Relaxed crystal structures

ScRu2B2 (Fddd), relaxed in r2SCAN:
{"group": "Fddd", "origin": 2, "cell": {"a": 6.815, "b": 8.518, "c": 9.24}, "sites": [["Sc", "8a", 0.125, 0.125, 0.125], ["Ru", "16g", 0.125, 0.125, 0.4813], ["B", "16f", 0.125, 0.4275, 0.125]]}

ZrRu2B2 (Fddd), relaxed in r2SCAN:
{"group": "Fddd", "origin": 2, "cell": {"a": 6.758, "b": 8.587, "c": 9.258}, "sites": [["Zr", "8a", 0.125, 0.125, 0.125], ["Ru", "16g", 0.125, 0.125, 0.4825], ["B", "16f", 0.125, 0.4272, 0.125]]}

ThRu2Be2 (Fddd), relaxed in r2SCAN:
{"group": "Fddd", "origin": 2, "cell": {"a": 4.786, "b": 10.174, "c": 12.891}, "sites": [["Th", "8a", 0.125, 0.125, 0.125], ["Ru", "16g", 0.125, 0.125, 0.5181], ["Be", "16f", 0.125, 0.4302, 0.125]]}

ThRu2Si2 (Fddd), relaxed in r2SCAN:
{"group": "Fddd", "origin": 2, "cell": {"a": 5.654, "b": 10.141, "c": 12.738}, "sites": [["Th", "8a", 0.125, 0.125, 0.125], ["Ru", "16g", 0.125, 0.125, 0.5094], ["Si", "16f", 0.125, 0.4406, 0.125]]}

ThRu2Ga2 (Fddd), relaxed in r2SCAN:
{"group": "Fddd", "origin": 2, "cell": {"a": 4.931, "b": 10.886, "c": 13.971}, "sites": [["Th", "8a", 0.125, 0.125, 0.125], ["Ru", "16g", 0.125, 0.125, 0.5191], ["Ga", "16f", 0.125, 0.4354, 0.125]]}
